Relaxed structures from a DFT study of the intrinsic stacking fault on (111) in a random fcc Ag0.5Pd0.5 alloy

They can include metastable forms and reference structures, such as a clean host or a free molecule. Learned potentials proposed many of the starting structures, and made any amorphous part.

The alloy (36 Ag and 36 Pd atoms), relaxed in r2SCAN:
72
Lattice="8.4884 -4.9008 0 0 9.8016 0 -1.4147 0.8168 13.8881" pbc="T T T"
Ag 4.22 4.077 1.143
Ag 5.653 -3.241 1.172
Ag 1.435 -0.827 1.152
Ag 4.244 -0.762 1.166
Pd 7.064 -0.796 1.179
Pd 2.814 1.646 1.17
Pd 5.685 1.628 1.181
Ag 0.009 1.653 1.174
Pd 1.409 4.071 1.158
Ag 7.101 4.055 1.19
Pd 0.015 6.498 1.184
Pd 2.809 6.51 1.151
Ag 4.244 -2.413 3.475
Pd 7.094 -2.444 3.482
Pd 0.014 0.004 3.5
Pd 2.819 0.025 3.493
Pd 5.686 0.003 3.486
Pd 1.406 2.417 3.481
Ag 4.25 2.425 3.46
Pd 7.069 2.439 3.497
Ag -0.011 4.88 3.501
Ag 2.799 4.901 3.478
Ag 5.684 4.896 3.496
Ag 1.391 7.364 3.481
Ag 7.095 -4.081 5.79
Ag 5.716 -1.611 5.795
Pd 1.403 0.805 5.766
Ag 4.259 0.814 5.789
Pd 7.094 0.852 5.807
Pd 5.662 3.247 5.784
Pd 0.022 3.287 5.795
Ag 2.794 3.261 5.788
Pd 1.402 5.731 5.836
Ag 4.236 5.719 5.823
Pd -0.019 8.158 5.77
Ag 2.805 8.166 5.81
Pd 5.648 -3.245 8.112
Ag 4.261 -0.831 8.141
Pd 7.086 -0.773 8.089
Ag 2.815 1.617 8.112
Pd 5.682 1.613 8.093
Ag -0.006 1.682 8.092
Pd 1.414 4.102 8.112
Ag 4.238 4.075 8.106
Ag 7.062 4.072 8.079
Pd 0.016 6.53 8.076
Pd 2.819 6.509 8.137
Ag 1.402 8.959 8.113
Ag 7.058 -2.425 10.411
Ag 0.029 0.001 10.447
Pd 2.829 0 10.449
Pd 5.633 0 10.412
Ag 4.244 2.425 10.417
Ag 7.101 2.429 10.396
Pd 1.421 2.454 10.414
Ag 0.011 4.885 10.405
Pd 2.809 4.901 10.413
Ag 5.649 4.925 10.418
Pd 1.427 7.329 10.413
Pd 4.202 7.351 10.399
Pd 7.093 -4.082 12.738
Ag 5.658 -1.625 12.719
Pd 1.41 0.843 12.721
Pd 4.247 0.811 12.741
Ag 7.078 0.792 12.749
Ag 2.82 3.249 12.731
Pd 0.029 3.255 12.746
Pd 1.39 5.723 12.722
Ag 4.231 5.726 12.709
Pd 0.003 8.16 12.736
Ag 2.782 8.186 12.723
Ag 5.686 3.253 12.761

The alloy (36 Ag and 36 Pd atoms), relaxed in r2SCAN:
72
Lattice="8.4884 -4.9008 0 0 9.8016 0 0 -1.6336 13.8854" pbc="T T T"
Pd 4.237 0.813 1.146
Pd 2.809 3.301 1.128
Pd 4.218 5.71 1.145
Ag 7.103 -4.072 1.165
Ag 2.835 -1.643 1.168
Ag 5.67 -1.641 1.165
Ag 1.448 0.845 1.156
Pd 7.07 0.792 1.152
Pd 0.021 3.299 1.188
Ag 5.631 3.251 1.161
Pd 1.399 5.711 1.158
Ag 0.026 8.151 1.162
Pd 4.247 -2.451 3.485
Pd 7.103 -2.437 3.488
Pd 0.029 -0.015 3.484
Pd 2.814 -0.048 3.493
Ag 5.651 0 3.462
Pd 8.485 0.001 3.473
Ag 1.397 2.442 3.509
Ag 4.195 2.435 3.47
Ag 7.101 2.433 3.479
Ag 2.811 4.903 3.462
Ag 5.678 4.942 3.471
Pd 1.446 7.33 3.488
Ag 7.134 -4.061 5.797
Pd 2.817 -1.653 5.766
Ag 5.671 -1.635 5.787
Pd 1.436 0.838 5.804
Ag 4.204 0.81 5.799
Pd 7.078 0.793 5.786
Pd 0.018 3.307 5.81
Pd 2.819 3.277 5.839
Ag 5.654 3.265 5.815
Pd 1.395 5.701 5.77
Ag 4.222 5.709 5.805
Ag 0.023 8.164 5.783
Ag 5.677 -3.279 8.139
Ag 1.408 -0.77 8.091
Ag 4.228 -0.834 8.113
Pd 7.096 -0.836 8.095
Ag 5.652 1.626 8.109
Ag 8.478 1.623 8.077
Pd 0.014 1.68 8.093
Pd 2.83 1.654 8.125
Pd 1.434 4.079 8.077
Pd 4.239 4.06 8.133
Pd 7.065 4.106 8.106
Ag 2.82 6.506 8.109
Ag 8.471 -4.876 10.408
Pd 4.243 -2.452 10.445
Pd 7.043 -2.446 10.419
Pd 2.831 0.001 10.418
Ag 5.651 -0.021 10.418
Ag 1.423 2.441 10.415
Pd 4.221 2.456 10.421
Ag 7.061 2.481 10.418
Ag 0.026 4.882 10.388
Pd 2.846 4.874 10.413
Pd 5.622 4.902 10.395
Ag 1.446 7.35 10.441
Ag 7.087 -4.075 12.717
Pd 2.831 -1.619 12.719
Pd 5.637 -1.619 12.743
Pd 1.412 0.807 12.738
Ag 4.202 0.818 12.72
Ag 7.093 0.812 12.735
Ag 0 3.257 12.742
Pd 2.809 3.282 12.742
Ag 5.641 3.283 12.717
Pd 1.429 5.708 12.717
Ag 4.223 5.73 12.708
Pd 0.032 8.16 12.732

The alloy (36 Ag and 36 Pd atoms), relaxed in r2SCAN:
72
Lattice="8.4884 -4.9008 0 0 9.8016 0 1.4147 0.8168 13.8859" pbc="T T T"
Pd 4.239 0.831 1.14
Pd 2.814 3.285 1.137
Pd 1.421 5.699 1.128
Pd 4.221 5.702 1.138
Ag 7.078 5.723 1.147
Ag 5.658 -1.601 1.164
Pd 8.492 -1.623 1.166
Ag 1.432 0.843 1.158
Pd 7.089 0.797 1.164
Ag 8.517 3.231 1.164
Ag 5.638 3.25 1.155
Ag 2.837 8.175 1.157
Pd 8.497 -3.259 3.452
Pd 4.225 -0.788 3.478
Pd 7.087 -0.834 3.457
Pd 2.842 1.638 3.454
Ag 5.665 1.583 3.455
Pd 8.509 1.617 3.463
Ag 1.413 4.08 3.464
Ag 4.225 4.089 3.474
Ag 7.119 4.07 3.491
Ag 5.642 6.543 3.468
Ag 2.814 6.553 3.474
Pd 1.422 9.002 3.492
Ag 5.637 -1.624 5.782
Ag 8.52 -1.62 5.792
Ag 1.421 0.816 5.763
Pd 4.214 0.814 5.776
Ag 7.102 0.826 5.779
Pd 8.514 3.235 5.773
Pd 2.843 3.278 5.795
Ag 5.633 3.268 5.804
Pd 1.441 5.735 5.819
Pd 4.229 5.722 5.829
Ag 7.076 5.727 5.807
Pd 2.833 8.154 5.773
Pd 8.48 -3.246 8.111
Ag 4.239 -0.846 8.112
Ag 7.086 -0.828 8.137
Ag 5.644 1.617 8.116
Pd 8.51 1.617 8.099
Ag 2.816 1.679 8.097
Pd 1.419 4.125 8.099
Pd 4.239 4.099 8.121
Ag 7.074 4.078 8.107
Pd 2.848 6.524 8.081
Pd 5.651 6.506 8.129
Ag 1.408 8.973 8.073
Pd 7.034 -2.451 10.39
Ag 2.862 -0.003 10.445
Pd 8.456 0.005 10.42
Pd 4.244 2.45 10.419
Ag 7.067 2.43 10.42
Ag 1.395 2.474 10.414
Ag 2.838 4.887 10.417
Pd 5.636 4.907 10.414
Ag 8.478 4.929 10.42
Ag 1.442 7.331 10.39
Pd 4.261 7.323 10.414
Pd 5.657 0 10.451
Ag 5.639 -1.622 12.71
Ag 8.493 -1.626 12.716
Pd 1.447 0.802 12.738
Pd 4.244 0.831 12.726
Pd 7.052 0.835 12.748
Pd 2.827 3.254 12.74
Ag 5.615 3.271 12.717
Ag 8.51 3.257 12.738
Ag 1.413 5.705 12.742
Pd 4.228 5.724 12.74
Ag 7.054 5.729 12.71
Pd 2.849 8.156 12.72

The alloy (36 Ag and 36 Pd atoms), relaxed in r2SCAN:
72
Lattice="8.4884 -4.9008 0 0 9.8016 0 -1.4147 0.8168 13.8851" pbc="T T T"
Ag 7.082 -4.081 1.143
Pd 4.241 0.835 1.144
Pd 2.81 3.285 1.144
Ag 5.638 3.254 1.146
Pd 1.417 5.696 1.14
Pd 4.223 5.703 1.141
Ag 2.841 -1.627 1.152
Ag 5.665 -1.594 1.162
Ag 1.431 0.837 1.155
Pd 7.088 0.801 1.17
Pd 0.002 3.27 1.168
Ag 0.03 8.128 1.168
Ag 5.676 1.604 3.449
Ag 5.658 -3.237 3.451
Pd 1.434 -0.813 3.48
Pd 4.24 -0.79 3.465
Pd 7.104 -0.819 3.463
Pd 0.017 1.635 3.458
Pd 2.825 1.605 3.451
Ag 1.399 4.067 3.466
Ag 4.213 4.078 3.457
Ag 7.106 4.074 3.482
Pd 0.002 6.525 3.477
Ag 2.802 6.546 3.459
Pd 2.824 -0.004 5.744
Ag 7.102 -2.425 5.779
Ag 0.041 0.008 5.772
Ag 5.671 -0.006 5.782
Ag 4.243 2.434 5.772
Pd 7.098 2.425 5.79
Pd 1.441 2.473 5.767
Pd 0.017 4.916 5.788
Pd 2.791 4.904 5.802
Ag 5.648 4.903 5.792
Pd 1.39 7.336 5.772
Ag 4.193 7.35 5.8
Pd 5.653 -3.236 8.101
Ag 4.258 -0.807 8.123
Pd 7.082 -0.771 8.109
Ag 2.811 1.619 8.094
Pd 5.683 1.639 8.105
Ag -0.007 1.667 8.108
Pd 1.396 4.083 8.089
Ag 4.208 4.101 8.105
Ag 7.074 4.07 8.09
Pd 0.019 6.513 8.071
Pd 2.811 6.51 8.12
Ag 1.442 8.934 8.104
Ag 7.055 -2.43 10.418
Ag 0.04 -0.008 10.446
Pd 2.834 0.004 10.449
Pd 5.627 0.007 10.42
Ag 4.233 2.436 10.418
Ag 7.106 2.426 10.399
Pd 1.417 2.454 10.419
Ag 0.013 4.886 10.42
Pd 2.801 4.91 10.41
Ag 5.646 4.93 10.416
Pd 1.436 7.322 10.415
Pd 4.207 7.355 10.385
Pd 7.108 -4.102 12.737
Ag 2.813 -1.621 12.708
Ag 5.663 -1.626 12.713
Pd 1.419 0.832 12.722
Pd 4.224 0.84 12.749
Ag 7.071 0.802 12.749
Pd -0.004 3.253 12.742
Ag 2.784 3.273 12.719
Ag 5.682 3.258 12.737
Pd 1.397 5.723 12.748
Ag 4.224 5.731 12.704
Pd 0.022 8.153 12.722

The alloy (36 Ag and 36 Pd atoms), relaxed in r2SCAN:
72
Lattice="8.4884 -4.9008 0 0 9.8016 0 0 -1.6336 13.8849" pbc="T T T"
Ag 7.085 -4.082 1.141
Pd 4.24 0.832 1.139
Pd 2.81 3.287 1.15
Ag 5.637 3.255 1.147
Pd 1.419 5.696 1.142
Pd 4.227 5.704 1.141
Ag 2.842 -1.628 1.152
Ag 5.667 -1.594 1.162
Ag 1.433 0.836 1.155
Pd 7.086 0.8 1.168
Pd 0.004 3.272 1.178
Ag 0.029 8.128 1.167
Ag 5.665 1.606 3.444
Ag 5.667 -3.239 3.451
Pd 1.431 -0.813 3.483
Pd 4.24 -0.792 3.464
Pd 7.106 -0.817 3.469
Pd 0.023 1.635 3.457
Pd 2.826 1.605 3.454
Pd 8.482 1.621 3.47
Ag 1.406 4.071 3.477
Ag 4.217 4.086 3.463
Ag 7.104 4.079 3.482
Ag 2.803 6.546 3.453
Pd 2.823 -0.008 5.743
Pd 1.391 7.335 5.749
Ag 4.216 -2.451 5.777
Ag 7.13 -2.438 5.771
Ag 0.022 0.001 5.775
Ag 5.67 -0.005 5.771
Pd 7.073 2.429 5.765
Pd 1.438 2.469 5.767
Ag 4.208 2.451 5.769
Pd 0.018 4.928 5.782
Pd 2.813 4.921 5.809
Ag 5.652 4.904 5.815
Pd 7.071 -4.067 8.119
Ag 5.675 -1.662 8.114
Ag 2.819 -1.642 8.089
Ag 4.225 0.835 8.105
Pd 7.091 0.798 8.065
Ag 1.42 0.855 8.073
Ag 8.483 3.241 8.066
Pd 0.004 3.277 8.07
Pd 2.812 3.316 8.091
Ag 5.648 3.268 8.102
Pd 1.421 5.696 8.068
Pd 4.22 5.712 8.121
Ag 8.483 -4.899 10.421
Pd 4.247 -2.457 10.435
Pd 7.064 -2.446 10.42
Pd 2.818 -0.023 10.425
Ag 5.64 -0.006 10.415
Ag 1.432 2.446 10.423
Pd 4.213 2.47 10.416
Ag 7.054 2.453 10.411
Ag 0.019 4.884 10.375
Pd 2.85 4.89 10.4
Pd 5.645 4.932 10.379
Ag 1.444 7.319 10.43
Ag 7.086 -4.076 12.72
Pd 2.829 -1.628 12.723
Pd 5.637 -1.615 12.74
Pd 1.414 0.805 12.747
Ag 4.194 0.822 12.721
Ag 7.095 0.802 12.739
Pd 2.816 3.278 12.748
Ag 5.643 3.283 12.701
Pd 1.436 5.698 12.726
Ag 4.231 5.728 12.706
Pd 0.036 8.146 12.735
Ag 0 3.255 12.751

The alloy (36 Ag and 36 Pd atoms), relaxed in r2SCAN:
72
Lattice="8.4884 -4.9008 0 0 9.8016 0 1.4147 0.8168 13.8854" pbc="T T T"
Pd 4.238 0.827 1.143
Ag 5.635 3.252 1.15
Pd 1.425 5.697 1.144
Pd 4.223 5.701 1.143
Ag 7.086 5.722 1.143
Ag 5.665 -1.595 1.166
Pd 8.496 -1.623 1.176
Ag 1.426 0.84 1.153
Pd 7.086 0.802 1.169
Ag 8.515 3.233 1.16
Pd 2.806 3.283 1.151
Ag 2.84 8.171 1.154
Ag 5.668 1.604 3.447
Pd 8.512 -3.262 3.459
Pd 4.24 -0.793 3.47
Pd 7.107 -0.816 3.466
Pd 2.825 1.601 3.451
Pd 8.485 1.624 3.466
Ag 1.408 4.071 3.482
Ag 4.216 4.084 3.465
Ag 7.104 4.078 3.479
Ag 2.805 6.546 3.459
Ag 5.667 6.563 3.453
Pd 1.429 8.99 3.481
Pd 2.82 -0.012 5.744
Pd 1.395 7.341 5.746
Ag 7.132 -2.431 5.773
Ag 5.675 -0.007 5.774
Pd 8.512 0.036 5.78
Ag 4.21 2.441 5.766
Pd 7.077 2.427 5.767
Pd 1.441 2.471 5.772
Pd 2.818 4.915 5.821
Ag 5.654 4.899 5.805
Ag 8.513 4.904 5.772
Ag 4.223 7.348 5.782
Ag 5.677 -1.653 8.124
Pd 8.503 -1.59 8.061
Ag 4.228 0.801 8.097
Pd 7.096 0.793 8.071
Ag 1.415 0.87 8.071
Pd 2.833 3.287 8.092
Ag 5.645 3.253 8.091
Ag 8.477 3.253 8.061
Pd 1.429 5.72 8.055
Pd 4.237 5.691 8.112
Pd 7.063 5.739 8.089
Ag 2.819 8.142 8.083
Ag 8.473 -3.245 10.382
Pd 4.23 -0.824 10.425
Pd 7.06 -0.826 10.396
Ag 5.651 1.593 10.413
Ag 8.495 1.597 10.385
Pd 2.849 1.655 10.424
Ag 1.434 4.084 10.372
Pd 4.214 4.102 10.417
Ag 7.041 4.101 10.389
Pd 2.853 6.531 10.404
Pd 5.608 6.526 10.397
Ag 1.446 8.996 10.419
Ag 5.647 -1.627 12.699
Ag 8.508 -1.603 12.721
Pd 1.441 0.817 12.716
Pd 4.216 0.807 12.723
Pd 7.054 0.831 12.744
Pd 2.827 3.258 12.722
Ag 5.602 3.25 12.728
Ag 8.499 3.257 12.73
Ag 1.436 5.724 12.744
Pd 4.227 5.708 12.728
Ag 7.052 5.732 12.714
Pd 2.847 8.15 12.724

The alloy (36 Ag and 36 Pd atoms), relaxed in r2SCAN:
72
Lattice="8.4886 -4.9009 0 0 9.8018 0 -1.4148 0.8168 13.8878" pbc="T T T"
Ag -0.004 6.522 1.144
Pd 2.805 6.53 1.146
Pd 5.646 -3.254 1.18
Ag 1.429 -0.82 1.168
Pd 4.224 -0.811 1.172
Ag 7.068 -0.841 1.186
Ag 0.034 1.628 1.182
Pd 2.842 1.637 1.184
Pd 5.66 1.642 1.158
Pd 1.453 4.064 1.17
Ag 4.244 4.131 1.163
Ag 7.068 4.105 1.169
Ag 4.239 7.345 3.448
Pd 7.088 -2.5 3.49
Pd 0.004 0.005 3.527
Pd 2.815 0.028 3.478
Ag 5.652 -0.005 3.469
Pd 1.421 2.428 3.485
Ag 4.238 2.489 3.467
Ag 7.066 2.469 3.509
Ag 0.01 4.846 3.502
Pd 2.813 4.907 3.466
Pd 5.673 4.928 3.5
Ag 1.407 7.361 3.491
Ag 5.716 -1.653 5.784
Pd 1.397 0.787 5.772
Ag 4.249 0.828 5.775
Pd 7.084 0.838 5.806
Pd 0.016 3.231 5.785
Ag 2.805 3.27 5.793
Pd 5.658 3.286 5.8
Ag 1.383 5.713 5.828
Ag 4.251 5.71 5.797
Pd 7.082 5.697 5.78
Pd -0.025 8.173 5.827
Ag 2.807 8.178 5.798
Ag 4.241 -0.849 8.101
Ag 7.118 -0.809 8.09
Ag 0.006 1.617 8.082
Ag 2.806 1.643 8.101
Ag 5.678 1.664 8.09
Pd 1.418 4.095 8.127
Pd 4.23 4.118 8.107
Ag 7.063 4.095 8.117
Pd 0.019 6.545 8.134
Pd 2.812 6.528 8.112
Pd 5.646 6.518 8.11
Pd 1.406 8.956 8.102
Ag 7.098 -2.476 10.423
Ag 2.786 -0.002 10.411
Ag 5.689 0.011 10.42
Pd 1.39 2.471 10.415
Ag 4.261 2.477 10.414
Pd 7.097 2.461 10.421
Pd 0.018 4.909 10.412
Ag 2.813 4.911 10.42
Pd 5.669 4.89 10.425
Ag 4.231 7.322 10.414
Pd 1.379 7.353 10.401
Pd -0.001 9.784 10.416
Ag 1.375 0.844 12.73
Ag 7.111 0.824 12.724
Pd 0.013 3.294 12.743
Ag 2.821 3.292 12.75
Pd 5.676 3.281 12.722
Pd 1.4 5.741 12.724
Pd 4.271 5.7 12.725
Pd 7.068 5.685 12.711
Pd 0.006 8.172 12.703
Ag 5.672 -1.679 12.755
Ag 4.24 0.83 12.762
Ag 2.811 8.14 12.754

The alloy (36 Ag and 36 Pd atoms), relaxed in r2SCAN:
72
Lattice="8.4886 -4.9009 0 0 9.8018 0 0 -1.6336 13.8856" pbc="T T T"
Pd 7.072 -4.103 1.145
Pd 2.83 3.28 1.143
Ag 1.444 5.739 1.146
Pd 4.276 5.709 1.131
Ag 2.848 -1.633 1.18
Pd 5.651 -1.64 1.175
Ag 8.484 -1.613 1.156
Ag 1.397 0.832 1.153
Pd 4.217 0.814 1.184
Pd 7.061 0.82 1.16
Ag 5.655 3.238 1.159
Ag 8.485 3.253 1.151
Ag 7.076 -2.47 3.463
Pd 4.231 -2.446 3.473
Pd 0.008 -0.034 3.472
Pd 2.822 -0.024 3.499
Ag 5.645 0.028 3.456
Ag 8.482 0.036 3.509
Ag 1.423 2.419 3.502
Pd 4.226 2.443 3.463
Pd 7.09 2.458 3.497
Ag 2.83 4.912 3.464
Ag 5.663 4.89 3.456
Pd 1.419 7.372 3.513
Ag 7.132 -4.104 5.79
Pd 2.808 -1.666 5.775
Ag 5.661 -1.626 5.771
Pd 1.425 0.788 5.789
Ag 4.219 0.818 5.796
Pd 7.068 0.831 5.803
Pd 0.008 3.291 5.81
Ag 2.798 3.267 5.825
Ag 5.667 3.255 5.801
Pd 1.389 5.727 5.825
Ag 4.218 5.725 5.798
Pd 0.007 8.15 5.77
Ag 5.656 -3.299 8.103
Ag 1.419 -0.832 8.081
Ag 4.22 -0.809 8.1
Ag 7.092 -0.787 8.091
Ag 0.045 1.645 8.096
Pd 2.833 1.646 8.125
Ag 8.478 1.647 8.113
Pd 5.645 1.664 8.114
Pd 1.436 4.096 8.135
Pd 4.227 4.077 8.111
Pd 7.062 4.067 8.108
Pd 2.822 6.507 8.106
Ag 4.205 -2.45 10.413
Ag 7.105 -2.439 10.424
Ag 0.024 -0.023 10.423
Pd 2.808 0.021 10.409
Ag 5.676 0.021 10.419
Pd 7.086 2.439 10.429
Pd 1.438 2.472 10.42
Ag 4.232 2.46 10.418
Pd 0.026 4.912 10.415
Pd 2.799 4.905 10.405
Ag 5.653 4.867 10.414
Pd 1.413 7.338 10.415
Ag 2.786 -1.612 12.717
Ag 4.231 0.826 12.739
Pd 7.1 0.827 12.705
Pd 1.42 0.851 12.715
Pd 5.688 3.238 12.732
Ag 0.027 3.305 12.72
Pd 2.844 3.274 12.728
Pd 8.472 3.251 12.716
Pd 1.425 5.735 12.692
Ag 4.233 5.683 12.731
Ag 7.082 -4.113 12.756
Ag 5.657 -1.625 12.78

The alloy (36 Ag and 36 Pd atoms), relaxed in r2SCAN:
72
Lattice="8.4886 -4.9009 0 0 9.8018 0 1.4148 0.8168 13.8863" pbc="T T T"
Pd 7.067 0.817 1.143
Pd 2.841 3.264 1.15
Ag 8.493 3.281 1.133
Ag 1.443 5.715 1.127
Pd 4.262 5.686 1.128
Pd 5.636 -1.633 1.162
Ag 8.478 -1.636 1.156
Ag 1.408 0.84 1.158
Pd 4.236 0.807 1.184
Ag 5.668 3.263 1.153
Pd 7.061 5.718 1.15
Ag 2.847 8.174 1.17
Pd 4.235 4.076 3.447
Ag 5.661 6.507 3.436
Pd 8.494 -3.308 3.461
Pd 4.217 -0.803 3.482
Ag 7.056 -0.836 3.451
Pd 2.819 1.632 3.476
Ag 5.625 1.632 3.465
Ag 8.493 1.659 3.468
Ag 1.443 4.065 3.481
Pd 7.083 4.087 3.466
Ag 2.844 6.555 3.487
Pd 1.415 9.005 3.51
Ag 8.529 -1.654 5.785
Ag 5.601 -1.637 5.79
Pd 1.429 0.823 5.764
Pd 4.211 0.789 5.789
Ag 7.081 0.827 5.785
Pd 2.871 3.236 5.771
Ag 5.662 3.279 5.787
Pd 8.5 3.298 5.774
Pd 1.416 5.732 5.808
Ag 4.204 5.701 5.818
Ag 7.091 5.721 5.803
Pd 2.791 8.179 5.812
Pd 8.478 -3.28 8.113
Ag 7.061 -0.852 8.102
Pd 4.23 -0.848 8.108
Ag 2.832 1.624 8.09
Ag 5.635 1.645 8.104
Ag 8.509 1.67 8.091
Ag 1.459 4.091 8.089
Pd 4.251 4.093 8.126
Pd 7.07 4.114 8.113
Pd 2.849 6.543 8.133
Pd 5.639 6.522 8.115
Ag 1.407 9.002 8.112
Ag 7.066 -2.484 10.416
Pd 2.826 -0.013 10.421
Ag 5.617 -0.001 10.413
Ag 8.517 0.01 10.417
Ag 1.438 2.43 10.426
Pd 4.224 2.473 10.414
Ag 7.091 2.472 10.421
Pd 2.853 4.92 10.418
Ag 5.649 4.909 10.419
Pd 8.501 4.891 10.431
Pd 1.441 7.362 10.415
Pd 4.209 7.354 10.406
Ag 5.645 -1.675 12.731
Pd 1.399 0.81 12.72
Ag 4.2 0.84 12.721
Pd 2.835 3.305 12.718
Ag 5.65 3.275 12.746
Pd 8.519 3.279 12.707
Pd 4.26 5.716 12.728
Pd 7.106 5.687 12.733
Ag 1.439 5.751 12.713
Pd 2.84 8.182 12.696
Ag 8.494 -1.661 12.755
Ag 7.068 0.823 12.774

The alloy (36 Ag and 36 Pd atoms), relaxed in r2SCAN:
72
Lattice="8.4886 -4.9009 0 0 9.8018 0 -1.4148 0.8168 13.8851" pbc="T T T"
Pd 7.069 0.817 1.143
Ag 1.439 5.711 1.129
Pd 4.258 5.689 1.123
Ag 0.005 8.175 1.144
Ag 2.849 -1.625 1.164
Pd 5.637 -1.628 1.17
Ag 1.408 0.839 1.157
Pd 4.245 0.817 1.181
Ag -0.015 3.259 1.157
Pd 2.838 3.266 1.154
Ag 5.672 3.271 1.154
Pd 7.06 5.713 1.157
Pd 4.232 4.083 3.434
Ag 5.656 6.521 3.426
Pd 1.423 -0.811 3.489
Pd 4.226 -0.786 3.47
Ag 7.069 -0.823 3.459
Pd 0.003 1.586 3.467
Pd 2.822 1.617 3.455
Ag 5.657 1.663 3.458
Ag 1.42 4.036 3.477
Pd 7.094 4.098 3.483
Ag 0.004 6.547 3.48
Ag 2.833 6.542 3.467
Ag 7.102 -2.479 5.776
Pd 2.792 0.003 5.755
Ag 5.657 0.012 5.77
Pd 1.398 2.444 5.766
Pd 7.12 2.443 5.791
Ag 4.219 2.459 5.762
Pd 0.015 4.916 5.8
Ag 2.807 4.897 5.808
Ag 5.674 4.871 5.776
Pd 1.4 7.366 5.811
Ag 4.225 7.359 5.787
Pd 0.028 9.772 5.758
Ag 4.212 -0.821 8.087
Ag 7.102 -0.819 8.104
Ag 0.02 1.601 8.098
Ag 2.815 1.657 8.083
Ag 5.683 1.678 8.092
Pd 1.405 4.081 8.106
Pd 4.236 4.138 8.124
Ag 7.083 4.092 8.115
Pd 0.025 6.526 8.11
Pd 2.79 6.537 8.105
Pd 5.635 6.533 8.112
Pd 1.406 8.948 8.086
Ag 7.096 -2.478 10.432
Ag 2.783 0.004 10.407
Ag 5.679 0.008 10.421
Pd 1.399 2.477 10.414
Ag 4.26 2.476 10.422
Pd 7.102 2.454 10.414
Pd 0.017 4.916 10.42
Ag 2.814 4.912 10.413
Pd 5.678 4.891 10.436
Ag 4.23 7.322 10.409
Pd 1.374 7.352 10.406
Pd -0.002 9.786 10.424
Ag 1.372 0.841 12.72
Ag 7.096 0.847 12.714
Pd 0.006 3.303 12.716
Ag 2.821 3.28 12.747
Pd 5.689 3.279 12.708
Pd 1.427 5.716 12.727
Pd 4.275 5.693 12.728
Pd 7.06 5.706 12.727
Ag 2.815 8.129 12.727
Pd 0.01 8.179 12.699
Ag 5.662 -1.664 12.757
Ag 4.238 0.824 12.773

The alloy (36 Ag and 36 Pd atoms), relaxed in r2SCAN:
72
Lattice="8.4886 -4.9009 0 0 9.8018 0 0 -1.6336 13.8862" pbc="T T T"
Pd 7.058 -4.083 1.149
Pd 7.07 0.817 1.14
Ag 1.437 5.71 1.132
Pd 4.257 5.691 1.133
Ag 0.003 8.178 1.148
Ag 2.849 -1.628 1.166
Pd 5.639 -1.628 1.166
Ag 8.474 -1.642 1.156
Ag 1.409 0.837 1.159
Pd 4.244 0.814 1.179
Pd 2.839 3.265 1.158
Ag 5.67 3.273 1.154
Ag 5.658 -3.277 3.431
Pd 4.232 4.082 3.442
Pd 1.422 -0.81 3.494
Pd 4.229 -0.79 3.47
Ag 7.068 -0.822 3.455
Pd 0.005 1.589 3.466
Pd 2.826 1.613 3.458
Ag 5.652 1.662 3.454
Ag 8.486 1.651 3.481
Ag 1.42 4.034 3.481
Pd 7.091 4.105 3.476
Ag 2.831 6.541 3.469
Pd 0.011 -0.016 5.748
Pd 2.805 -0.024 5.75
Ag 7.132 -2.464 5.768
Ag 4.222 -2.441 5.788
Ag 5.665 0.012 5.767
Pd 1.427 2.426 5.764
Ag 4.215 2.449 5.769
Pd 7.077 2.464 5.773
Pd 0.013 4.929 5.787
Ag 2.8 4.9 5.8
Ag 5.669 4.885 5.776
Pd 1.396 7.364 5.795
Pd 7.061 -4.096 8.077
Ag 5.645 -1.67 8.091
Pd 2.801 -1.631 8.088
Ag 1.406 0.837 8.071
Ag 4.209 0.81 8.09
Ag 7.094 0.842 8.097
Ag 0.048 3.301 8.089
Pd 2.834 3.301 8.108
Pd 5.649 3.255 8.084
Ag 8.475 3.277 8.086
Pd 4.234 5.684 8.098
Pd 1.445 5.75 8.113
Ag 4.202 -2.467 10.396
Ag 7.116 -2.449 10.397
Ag 0.03 -0.011 10.427
Pd 2.816 -0.02 10.404
Ag 5.678 0.014 10.435
Pd 1.45 2.449 10.426
Ag 4.232 2.469 10.415
Pd 7.073 2.459 10.438
Pd 0.018 4.936 10.406
Pd 2.777 4.893 10.415
Ag 5.651 4.884 10.387
Pd 1.396 7.335 10.404
Ag 7.08 -4.113 12.75
Ag 2.789 -1.62 12.718
Pd 1.429 0.847 12.723
Ag 4.234 0.827 12.748
Pd 7.103 0.833 12.715
Pd 5.686 3.246 12.733
Ag 0.024 3.298 12.704
Pd 2.845 3.264 12.737
Pd 8.477 3.256 12.727
Pd 1.419 5.728 12.706
Ag 4.23 5.674 12.729
Ag 5.657 -1.632 12.771
